Relaxed structures from a DFT study of interstitial Na at the intrinsic stacking fault on (111) in GaN (F-43m)

They can include metastable forms and reference structures, such as a clean host or a free molecule. Learned potentials proposed many of the starting structures, and made any amorphous part.

A guest at one site (Ga96N96Na, charge +1), relaxed in r2SCAN:
193
Lattice="9.543 -5.5097 0 0 11.0193 0 0 0 20.7713" pbc="T T T"
N 7.944 -2.748 1.938
N 0.003 0.002 1.943
N 3.181 -0.009 1.93
N 6.358 0.002 1.943
N 9.533 0.004 1.938
N 1.582 2.759 1.93
N 4.779 2.759 1.93
N 7.96 2.762 1.938
N 3.181 5.506 1.943
N 6.372 5.513 1.938
N 1.592 8.254 1.938
N 4.769 8.254 1.938
Ga 3.181 1.837 2.536
Ga 6.362 -3.673 2.581
Ga 9.531 -3.665 2.56
Ga 4.77 -0.932 2.56
Ga 7.947 -0.916 2.584
Ga 6.373 1.844 2.56
Ga 1.578 4.597 2.56
Ga 4.784 4.597 2.56
Ga 7.957 4.594 2.584
Ga 0 7.346 2.581
Ga 3.181 7.341 2.584
Ga 1.591 10.087 2.56
N 6.362 -3.673 4.537
N 9.505 -3.662 4.52
N 4.781 -0.956 4.52
N 7.951 -0.917 4.542
N 3.181 1.836 4.467
N 6.399 1.847 4.52
N 1.562 4.619 4.52
N 4.799 4.618 4.52
N 7.954 4.592 4.542
N 0 7.346 4.537
N 3.181 7.344 4.542
N 1.581 10.063 4.52
Ga 1.481 0.855 5.094
Ga 4.881 0.855 5.094
Ga 3.181 3.8 5.094
Ga 6.377 -1.853 5.192
Ga 9.536 -1.833 5.187
Ga 7.974 0.913 5.192
Ga 6.369 3.677 5.187
Ga 9.528 3.657 5.192
Ga 1.584 6.449 5.192
Ga 4.778 6.449 5.192
Ga 7.931 6.423 5.192
Ga 3.181 9.175 5.187
Na 3.181 1.837 6.489
N 7.946 -4.587 7.142
N 6.361 -1.844 7.142
N 9.508 -1.816 7.14
N 7.958 0.922 7.142
N 6.397 3.693 7.14
N 1.584 6.431 7.142
N 4.778 6.431 7.142
N 3.181 9.142 7.14
N 0 9.175 7.142
N 1.534 0.886 7.167
N 4.828 0.886 7.167
N 3.181 3.738 7.167
Ga 7.935 -2.76 7.805
Ga 6.396 -0.02 7.813
Ga 9.538 0.017 7.805
Ga 7.97 2.75 7.805
Ga 3.181 5.549 7.813
Ga 6.366 5.527 7.805
Ga 9.509 5.49 7.813
Ga 1.577 8.252 7.805
Ga 4.784 8.252 7.805
Ga 3.181 -0.125 7.89
Ga 1.482 2.817 7.89
Ga 4.879 2.817 7.89
N 4.772 -2.755 9.748
N 7.952 -2.755 9.748
N 7.953 2.755 9.748
N 0 5.51 9.748
N 6.362 5.51 9.748
N 1.59 8.264 9.748
N 3.181 -0.013 9.79
N 6.369 -0.004 9.755
N 1.579 2.761 9.79
N 4.783 2.761 9.79
N 3.181 5.518 9.755
N 9.535 5.505 9.755
Ga 7.95 -4.589 10.408
Ga 6.361 -1.84 10.408
Ga 9.522 -1.824 10.427
Ga 1.578 0.911 10.415
Ga 4.784 0.911 10.415
Ga 7.954 0.92 10.408
Ga 3.181 3.688 10.415
Ga 6.383 3.685 10.427
Ga 1.587 6.429 10.408
Ga 4.774 6.429 10.408
Ga 0.001 9.18 10.408
Ga 3.181 9.158 10.427
N 7.952 -4.59 12.347
N 6.36 -1.838 12.347
N 1.589 0.918 12.35
N 4.772 0.918 12.35
N 7.952 0.92 12.347
N 3.181 3.675 12.35
N 1.589 6.427 12.347
N 4.773 6.427 12.347
N 0.001 9.182 12.347
N 9.537 -1.834 12.358
N 6.367 3.676 12.358
N 3.181 9.177 12.358
Ga 7.948 -2.756 13
Ga 3.181 -0.001 12.996
Ga 6.364 -0.001 12.996
Ga 9.542 0.004 13
Ga 1.589 2.756 12.995
Ga 4.772 2.756 12.996
Ga 7.956 2.754 13
Ga 3.181 5.512 12.996
Ga 6.363 5.513 13
Ga 9.541 5.509 12.996
Ga 1.588 8.262 13
Ga 4.774 8.262 13
N 4.772 -2.756 14.941
N 7.951 -2.755 14.941
N -0.001 0 14.937
N 3.181 0 14.937
N 6.362 0 14.937
N 1.59 2.755 14.937
N 4.771 2.755 14.937
N 7.953 2.755 14.941
N -0.001 5.511 14.941
N 3.181 5.51 14.937
N 6.362 5.511 14.941
N 1.589 8.264 14.941
Ga 6.362 -3.673 15.588
Ga 1.59 -0.918 15.583
Ga 4.771 -0.918 15.583
Ga 7.951 -0.918 15.585
Ga 0 1.837 15.583
Ga 3.181 1.837 15.582
Ga 6.362 1.837 15.583
Ga 1.59 4.591 15.583
Ga 4.771 4.591 15.583
Ga 7.953 4.592 15.585
Ga 0 7.346 15.588
Ga 3.181 7.345 15.585
N 6.362 -3.673 17.533
N 1.591 -0.918 17.528
N 4.77 -0.918 17.528
N 7.95 -0.917 17.53
N 0 1.837 17.528
N 3.181 1.837 17.528
N 6.361 1.837 17.528
N 1.59 4.591 17.528
N 4.771 4.591 17.528
N 7.954 4.592 17.53
N 0 7.346 17.533
N 3.181 7.344 17.53
Ga 7.953 -4.59 18.171
Ga 6.36 -1.836 18.171
Ga 9.541 -1.836 18.168
Ga 1.59 0.918 18.168
Ga 4.771 0.918 18.168
Ga 7.951 0.919 18.171
Ga 3.181 3.673 18.168
Ga 6.363 3.674 18.168
Ga 1.59 6.426 18.171
Ga 4.771 6.426 18.171
Ga 0.001 9.184 18.171
Ga 3.181 9.181 18.168
N 7.955 -4.589 20.121
N 6.358 -1.835 20.121
N 9.539 -1.834 20.117
N 1.59 0.918 20.118
N 4.771 0.918 20.118
N 7.949 0.921 20.121
N 3.181 3.673 20.118
N 6.366 3.675 20.117
N 1.589 6.424 20.121
N 4.772 6.424 20.121
N 0.003 9.184 20.121
N 3.181 9.178 20.117
Ga 3.181 -0.004 20.748
Ga 1.586 2.757 20.748
Ga 4.775 2.757 20.748
Ga 7.948 -2.751 20.756
Ga 0.001 0.001 20.758
Ga 6.36 0.001 20.758
Ga 9.538 0.001 20.756
Ga 7.956 2.758 20.756
Ga 3.181 5.508 20.758
Ga 6.366 5.511 20.756
Ga 1.591 8.26 20.756
Ga 4.77 8.26 20.756

A guest at one site (Ga96N96Na, charge +1), relaxed in r2SCAN:
193
Lattice="9.543 -5.5097 0 0 11.0193 0 0 0 20.7713" pbc="T T T"
Ga 4.777 -2.757 0.017
Ga 7.954 -2.756 0.018
Ga 3.182 -0.001 0.019
Ga 6.366 -0.004 0.017
Ga 1.591 2.756 0.019
Ga 4.77 2.753 0.018
Ga 7.947 2.753 0.017
Ga 0.001 5.515 0.017
Ga 3.18 5.515 0.017
Ga 6.358 5.506 0.017
Ga 1.591 8.266 0.018
Ga -0.001 11.018 0.019
N 4.773 -2.756 1.958
N 7.954 -2.756 1.96
N 0 0 1.96
N 3.181 0 1.96
N 6.363 -0.002 1.958
N 1.591 2.754 1.96
N 4.77 2.754 1.96
N 7.951 2.754 1.958
N 0 5.511 1.958
N 3.181 5.511 1.958
N 6.361 5.508 1.958
N 1.591 8.266 1.96
Ga 6.363 -3.675 2.604
Ga 1.591 -0.918 2.606
Ga 4.772 -0.919 2.603
Ga 7.954 -0.919 2.604
Ga 0.001 1.836 2.606
Ga 3.181 1.836 2.606
Ga 6.361 1.835 2.604
Ga 1.591 4.592 2.603
Ga 4.77 4.591 2.604
Ga 7.952 4.591 2.603
Ga 0 7.347 2.604
Ga 3.182 7.347 2.604
N 6.362 -3.674 4.549
N 4.771 -0.919 4.549
N 7.953 -0.919 4.549
N 6.362 1.836 4.549
N 1.59 4.591 4.549
N 4.771 4.591 4.549
N 7.953 4.591 4.549
N 0 7.346 4.549
N 3.181 7.346 4.549
N 1.59 -0.918 4.553
N 0 1.836 4.553
N 3.181 1.836 4.553
Ga 3.182 -1.837 5.191
Ga 6.362 -1.837 5.188
Ga 1.591 0.918 5.194
Ga 4.772 0.918 5.191
Ga 7.953 0.918 5.189
Ga 0 3.674 5.191
Ga 3.181 3.674 5.191
Ga 6.362 3.673 5.188
Ga 1.591 6.428 5.188
Ga 4.772 6.428 5.189
Ga 7.952 6.427 5.191
Ga -0.001 9.182 5.191
N 6.362 -1.837 7.137
N 9.542 -1.835 7.141
N 1.59 0.918 7.147
N 4.774 0.918 7.141
N 7.952 0.918 7.138
N 3.182 3.675 7.141
N 6.362 3.673 7.137
N 9.542 3.671 7.141
N 1.59 6.427 7.137
N 4.771 6.427 7.138
N 7.95 6.427 7.141
N 3.182 9.18 7.141
Ga 4.775 -2.757 7.778
Ga 7.95 -2.754 7.775
Ga 3.185 -0.003 7.776
Ga 6.365 -0.002 7.778
Ga 1.59 2.76 7.776
Ga 4.774 2.756 7.775
Ga 7.949 2.752 7.778
Ga 0 5.513 7.778
Ga 3.181 5.513 7.778
Ga 6.359 5.507 7.778
Ga 9.539 5.507 7.776
Ga 1.59 8.262 7.775
N 4.777 -2.759 9.729
N 7.948 -2.753 9.727
N 3.19 -0.006 9.729
N 6.368 -0.004 9.729
N 1.59 2.765 9.729
N 4.776 2.757 9.727
N 7.947 2.751 9.729
N 0 5.516 9.729
N 3.181 5.516 9.729
N 6.356 5.506 9.729
N 9.534 5.504 9.729
N 1.59 8.259 9.727
Ga 9.532 -1.828 10.35
Ga 1.59 0.918 10.329
Ga 4.785 0.922 10.349
Ga 3.192 3.682 10.35
Ga 9.54 3.659 10.349
Ga 7.939 6.432 10.349
Ga 3.183 9.169 10.349
Ga 6.36 -1.836 10.373
Ga 7.952 0.918 10.371
Ga 6.364 3.674 10.373
Ga 1.59 6.425 10.373
Ga 4.771 6.427 10.371
N 6.361 -1.836 12.329
N 9.515 -1.809 12.309
N 1.59 0.918 12.258
N 4.809 0.928 12.309
N 7.952 0.918 12.325
N 9.533 3.634 12.309
N 3.209 3.7 12.309
N 6.363 3.673 12.329
N 1.59 6.426 12.329
N 4.771 6.427 12.325
N 7.914 6.438 12.309
N 3.191 9.144 12.309
Ga 3.289 -0.063 12.878
Ga 1.59 2.879 12.878
Ga 9.435 5.447 12.878
Ga 7.946 -2.752 12.972
Ga 6.383 -0.006 12.978
Ga 9.537 0.021 12.978
Ga 7.937 2.739 12.978
Ga 4.778 2.758 12.972
Ga 3.187 5.53 12.978
Ga 6.341 5.504 12.978
Ga 4.787 8.248 12.978
Ga 1.59 8.257 12.972
Na 1.59 0.918 14.277
N 7.918 -2.735 14.926
N 6.368 0.002 14.928
N 9.537 0.004 14.928
N 7.952 2.748 14.928
N 4.806 2.774 14.926
N 3.187 5.513 14.928
N 6.356 5.512 14.928
N 1.591 8.224 14.926
N 4.772 8.257 14.928
N 3.238 -0.033 14.955
N 1.591 2.82 14.955
N 9.486 5.477 14.955
Ga 4.806 -0.938 15.6
Ga 7.95 -0.901 15.588
Ga 6.379 1.829 15.588
Ga 9.529 1.825 15.588
Ga 1.591 4.63 15.6
Ga 4.774 4.609 15.588
Ga 7.919 4.571 15.6
Ga 3.195 7.335 15.588
Ga 6.345 7.339 15.588
Ga 9.435 -3.611 15.676
Ga 3.289 1.899 15.676
Ga 1.591 9.976 15.676
N 4.782 -0.924 17.544
N 7.956 -0.918 17.533
N 6.361 1.833 17.533
N 9.541 1.839 17.533
N 1.591 4.603 17.544
N 4.768 4.592 17.533
N 7.943 4.585 17.544
N 3.183 7.348 17.533
N 6.363 7.343 17.533
N 9.532 -3.667 17.578
N 3.192 1.842 17.578
N 1.591 10.088 17.578
Ga 3.199 -1.845 18.209
Ga 6.371 -1.842 18.194
Ga 1.591 0.918 18.202
Ga 4.788 0.906 18.209
Ga 7.953 0.918 18.191
Ga 0.002 3.693 18.209
Ga 3.179 3.693 18.209
Ga 6.353 3.667 18.194
Ga 9.525 3.664 18.209
Ga 1.591 6.438 18.194
Ga 4.772 6.428 18.191
Ga 7.936 6.416 18.209
N 3.185 -1.838 20.144
N 6.367 -1.84 20.135
N 1.591 0.918 20.139
N 4.775 0.915 20.144
N 7.953 0.918 20.132
N 0.001 3.677 20.144
N 3.18 3.677 20.144
N 6.357 3.67 20.135
N 9.539 3.672 20.144
N 1.591 6.433 20.135
N 4.772 6.428 20.132
N 7.949 6.425 20.144

A guest at one site (Ga96N96Na, charge +1), relaxed in r2SCAN:
193
Lattice="9.543 -5.5097 0 0 11.0193 0 0 0 20.7713" pbc="T T T"
Ga 3.18 0.001 0.002
Ga 6.362 0 -0.001
Ga 1.591 2.754 0.002
Ga 4.77 2.754 0.002
Ga 3.18 5.511 -0.001
Ga 9.542 5.509 -0.001
N 4.771 -2.752 1.944
N 7.954 -2.756 1.944
N 6.362 0 1.948
N 7.949 2.754 1.944
N 0.001 5.508 1.944
N 3.18 5.511 1.948
N 6.359 5.508 1.944
N 9.541 5.509 1.948
N 1.59 8.267 1.944
N 3.18 0.002 1.951
N 1.591 2.754 1.951
N 4.769 2.754 1.951
Ga 6.361 -3.673 2.579
Ga 1.59 -0.917 2.59
Ga 4.771 -0.917 2.59
Ga 7.954 -0.92 2.586
Ga 0 1.836 2.59
Ga 3.18 1.837 2.596
Ga 6.361 1.836 2.59
Ga 1.591 4.591 2.59
Ga 4.77 4.591 2.59
Ga 7.95 4.59 2.586
Ga -0.001 7.346 2.579
Ga 3.18 7.349 2.586
N 6.361 -3.673 4.526
N 1.589 -0.917 4.544
N 4.772 -0.917 4.544
N 7.955 -0.92 4.537
N 0 1.835 4.544
N 6.361 1.835 4.544
N 1.591 4.592 4.544
N 4.769 4.592 4.544
N 7.948 4.589 4.537
N -0.001 7.346 4.526
N 3.18 7.35 4.537
N 3.18 1.837 4.553
Ga 3.18 -1.835 5.181
Ga 6.364 -1.842 5.168
Ga 1.588 0.917 5.186
Ga 4.772 0.917 5.186
Ga 7.958 0.918 5.168
Ga 0.001 3.672 5.181
Ga 3.18 3.675 5.186
Ga 6.36 3.672 5.181
Ga 9.539 3.668 5.168
Ga 1.587 6.433 5.168
Ga 4.774 6.433 5.168
Ga 7.946 6.428 5.168
N 3.18 -1.832 7.138
N 6.369 -1.849 7.12
N 7.966 0.918 7.12
N 0.003 3.671 7.138
N 6.358 3.671 7.138
N 9.535 3.661 7.12
N 1.583 6.441 7.12
N 4.778 6.441 7.12
N 7.937 6.427 7.12
N 1.582 0.914 7.151
N 4.779 0.914 7.151
N 3.18 3.682 7.151
Ga 6.391 -0.017 7.731
Ga 3.18 5.544 7.731
Ga 9.512 5.492 7.731
Ga 7.957 -2.762 7.773
Ga 4.775 -2.747 7.773
Ga 3.18 -0.001 7.783
Ga 7.947 2.747 7.773
Ga 1.589 2.756 7.783
Ga 4.772 2.756 7.783
Ga 0.008 5.509 7.773
Ga 6.352 5.509 7.773
Ga 1.586 8.273 7.773
N 7.971 -2.776 9.728
N 4.78 -2.728 9.728
N 6.46 -0.057 9.684
N 7.933 2.734 9.728
N 0.027 5.504 9.728
N 6.334 5.504 9.728
N 9.444 5.453 9.684
N 3.18 5.624 9.684
N 1.581 8.291 9.728
N 3.18 0.022 9.751
N 1.609 2.744 9.751
N 4.752 2.744 9.751
Ga 1.424 0.823 10.285
Ga 4.937 0.823 10.285
Ga 3.18 3.865 10.285
Ga 6.39 -1.869 10.382
Ga 3.18 -1.828 10.382
Ga 7.994 0.909 10.382
Ga 9.513 3.641 10.382
Ga 0.007 3.669 10.382
Ga 6.354 3.669 10.382
Ga 7.909 6.419 10.382
Ga 1.576 6.469 10.382
Ga 4.784 6.469 10.382
Na 3.18 1.837 11.312
N 6.364 -1.84 12.326
N 9.523 -1.825 12.331
N 1.557 0.9 12.324
N 4.803 0.9 12.324
N 7.956 0.918 12.326
N 3.18 3.711 12.324
N 6.38 3.684 12.331
N 9.54 3.67 12.326
N 1.588 6.432 12.327
N 4.772 6.432 12.327
N 7.948 6.427 12.327
N 3.18 9.161 12.331
Ga 4.779 -2.759 12.985
Ga 7.944 -2.759 12.985
Ga 3.18 -0.07 13.032
Ga 6.38 -0.011 12.994
Ga 1.529 2.79 13.032
Ga 4.831 2.79 13.032
Ga 7.96 2.75 12.985
Ga -0.001 5.519 12.985
Ga 3.18 5.531 12.994
Ga 6.361 5.519 12.985
Ga 9.524 5.499 12.994
Ga 1.582 8.26 12.985
N 4.773 -2.753 14.928
N 7.952 -2.757 14.928
N 3.18 -0.005 14.949
N 6.366 -0.003 14.934
N 1.586 2.757 14.949
N 4.775 2.757 14.949
N 7.951 2.752 14.928
N 0.002 5.51 14.928
N 3.18 5.516 14.934
N 6.359 5.51 14.928
N 9.537 5.507 14.934
N 1.588 8.266 14.928
Ga 6.361 -3.673 15.585
Ga 9.533 -3.679 15.594
Ga 4.781 -0.923 15.594
Ga 7.957 -0.921 15.586
Ga 3.18 1.837 15.591
Ga 6.37 1.83 15.594
Ga 1.591 4.602 15.594
Ga 4.77 4.602 15.594
Ga 7.946 4.588 15.586
Ga -0.001 7.346 15.585
Ga 3.18 7.353 15.586
Ga 1.58 10.096 15.594
N 6.361 -3.673 17.527
N 9.541 -3.675 17.532
N 4.773 -0.918 17.532
N 7.954 -0.92 17.528
N 3.18 1.837 17.53
N 6.362 1.835 17.532
N 1.591 4.593 17.532
N 4.77 4.593 17.532
N 7.949 4.59 17.528
N -0.001 7.346 17.527
N 3.18 7.349 17.528
N 1.588 10.101 17.532
Ga 3.18 -1.835 18.18
Ga 6.364 -1.837 18.18
Ga 1.589 0.918 18.182
Ga 4.771 0.918 18.182
Ga 7.954 0.916 18.18
Ga 0.001 3.672 18.18
Ga 3.18 3.674 18.182
Ga 6.36 3.672 18.18
Ga 9.539 3.672 18.18
Ga 1.591 6.431 18.18
Ga 4.77 6.431 18.18
Ga 7.95 6.426 18.18
N 3.18 -1.834 20.124
N 6.363 -1.837 20.124
N 1.59 0.918 20.126
N 4.771 0.918 20.126
N 7.953 0.917 20.124
N 0.001 3.672 20.124
N 3.18 3.673 20.126
N 6.359 3.672 20.124
N 9.541 3.673 20.124
N 1.591 6.429 20.124
N 4.77 6.429 20.124
N 7.951 6.427 20.124
Ga 4.771 -2.753 20.768
Ga 7.953 -2.756 20.768
Ga 7.95 2.754 20.768
Ga 0.001 5.509 20.768
Ga 6.36 5.509 20.768
Ga 1.59 8.266 20.768

A guest at one site (Ga96N96Na, charge +1), relaxed in r2SCAN:
193
Lattice="9.543 -5.5097 0 0 11.0193 0 0 0 20.7713" pbc="T T T"
N 4.771 -2.755 1.945
N 7.952 -2.754 1.945
N 0.005 0.003 1.937
N 3.181 0.001 1.942
N 6.356 0.003 1.937
N 9.542 0 1.945
N 1.591 2.754 1.942
N 4.77 2.754 1.942
N 7.953 2.755 1.945
N 3.181 5.504 1.937
N 6.362 5.51 1.945
N 1.59 8.264 1.945
Ga 6.362 -3.673 2.586
Ga 1.591 -0.917 2.579
Ga 4.77 -0.917 2.579
Ga 7.944 -0.914 2.572
Ga 0.001 1.837 2.579
Ga 3.181 1.837 2.582
Ga 6.36 1.837 2.579
Ga 1.591 4.59 2.579
Ga 4.77 4.59 2.579
Ga 7.96 4.596 2.572
Ga 0 7.346 2.586
Ga 3.181 7.337 2.572
N 6.362 -3.673 4.543
N 1.596 -0.917 4.537
N 4.765 -0.917 4.537
N 7.93 -0.906 4.524
N 0.004 1.842 4.537
N 3.181 1.837 4.538
N 6.358 1.842 4.537
N 1.588 4.585 4.537
N 4.773 4.585 4.537
N 7.974 4.604 4.524
N 0 7.346 4.543
N 3.181 7.321 4.524
Ga 9.516 -1.821 5.132
Ga 6.389 3.689 5.132
Ga 3.181 9.152 5.132
Ga 7.958 -4.584 5.177
Ga 6.352 -1.835 5.177
Ga 1.593 0.92 5.177
Ga 4.768 0.92 5.177
Ga 7.946 0.926 5.177
Ga 3.181 3.67 5.177
Ga 1.587 6.419 5.177
Ga 4.775 6.419 5.177
Ga 0.009 9.184 5.177
N 7.971 -4.572 7.134
N 6.335 -1.83 7.134
N 9.445 -1.78 7.086
N 1.609 0.929 7.15
N 4.753 0.929 7.15
N 7.933 0.938 7.134
N 3.181 3.652 7.15
N 6.459 3.729 7.086
N 1.583 6.402 7.134
N 4.778 6.402 7.134
N 3.181 9.07 7.086
N 0.026 9.19 7.134
Ga 3.181 -0.192 7.692
Ga 1.424 2.851 7.692
Ga 4.937 2.851 7.692
Ga 7.91 -2.746 7.789
Ga 0.008 0.005 7.788
Ga 6.354 0.005 7.788
Ga 9.514 0.032 7.789
Ga 7.994 2.764 7.789
Ga 3.181 5.5 7.788
Ga 6.39 5.542 7.789
Ga 1.577 8.224 7.789
Ga 4.785 8.224 7.789
Na 3.181 1.837 8.716
N 7.948 -2.755 9.732
N 3.181 -0.037 9.728
N 6.38 -0.011 9.737
N 9.541 0.003 9.732
N 1.558 2.773 9.728
N 4.803 2.773 9.728
N 7.956 2.755 9.732
N 3.181 5.531 9.737
N 6.363 5.513 9.732
N 9.524 5.499 9.737
N 1.588 8.261 9.732
N 4.773 8.261 9.732
Ga 6.362 -1.845 10.393
Ga 9.524 -1.826 10.4
Ga 1.53 0.884 10.439
Ga 4.831 0.884 10.439
Ga 7.96 0.922 10.393
Ga 3.181 3.742 10.439
Ga 6.38 3.684 10.4
Ga 9.542 3.665 10.393
Ga 1.583 6.433 10.393
Ga 4.778 6.433 10.393
Ga 7.944 6.431 10.393
Ga 3.181 9.162 10.4
N 7.952 -4.59 12.335
N 6.361 -1.837 12.335
N 9.539 -1.834 12.338
N 7.952 0.919 12.335
N 6.365 3.675 12.338
N 1.589 6.428 12.335
N 4.772 6.428 12.335
N 0 9.182 12.335
N 3.181 9.178 12.338
N 1.586 0.916 12.354
N 4.775 0.916 12.354
N 3.181 3.678 12.354
Ga 4.773 -2.756 12.99
Ga 7.95 -2.756 12.99
Ga 3.181 -0.008 12.995
Ga 6.373 -0.006 12.999
Ga 1.583 2.759 12.995
Ga 4.778 2.759 12.995
Ga 7.954 2.754 12.99
Ga -0.001 5.512 12.99
Ga 3.181 5.523 12.999
Ga 6.362 5.512 12.99
Ga 9.531 5.503 12.999
Ga 1.588 8.263 12.99
N 4.771 -2.755 14.932
N 7.952 -2.755 14.932
N 3.181 -0.001 14.933
N 6.363 -0.001 14.936
N 1.589 2.755 14.933
N 4.772 2.755 14.933
N 7.952 2.755 14.932
N 0 5.51 14.932
N 3.181 5.512 14.936
N 6.361 5.51 14.932
N 9.541 5.509 14.936
N 1.59 8.264 14.932
Ga 6.362 -3.673 15.583
Ga 9.541 -3.673 15.584
Ga 4.772 -0.919 15.584
Ga 7.954 -0.92 15.585
Ga 3.181 1.837 15.581
Ga 6.363 1.837 15.584
Ga 1.589 4.593 15.584
Ga 4.772 4.593 15.584
Ga 7.95 4.59 15.585
Ga 0 7.346 15.583
Ga 3.181 7.349 15.585
Ga 1.589 10.1 15.584
N 6.362 -3.673 17.527
N 1.59 -0.919 17.527
N 4.771 -0.919 17.527
N 7.953 -0.919 17.528
N -0.001 1.837 17.527
N 3.181 1.837 17.524
N 6.362 1.837 17.527
N 1.59 4.592 17.527
N 4.771 4.592 17.527
N 7.951 4.591 17.528
N 0 7.346 17.527
N 3.181 7.347 17.528
Ga 7.952 -4.591 18.173
Ga 3.181 -1.836 18.174
Ga 6.362 -1.837 18.173
Ga 1.591 0.919 18.171
Ga 4.771 0.919 18.171
Ga 7.952 0.918 18.173
Ga 0 3.673 18.174
Ga 3.181 3.673 18.171
Ga 6.361 3.673 18.174
Ga 1.59 6.428 18.173
Ga 4.771 6.428 18.173
Ga -0.001 9.182 18.173
N 7.952 -4.591 20.121
N 3.181 -1.837 20.122
N 6.362 -1.837 20.121
N 1.591 0.919 20.118
N 4.77 0.919 20.118
N 7.952 0.918 20.121
N -0.001 3.673 20.122
N 3.181 3.672 20.118
N 6.362 3.673 20.122
N 1.59 6.428 20.121
N 4.771 6.428 20.121
N 0 9.183 20.121
Ga 4.772 -2.755 20.763
Ga 7.952 -2.755 20.763
Ga 0.001 0.001 20.758
Ga 3.181 0.001 20.761
Ga 6.36 0.001 20.758
Ga 1.591 2.755 20.761
Ga 4.771 2.755 20.761
Ga 7.952 2.755 20.763
Ga 0 5.51 20.763
Ga 3.181 5.508 20.758
Ga 6.361 5.51 20.763
Ga 1.59 8.264 20.763
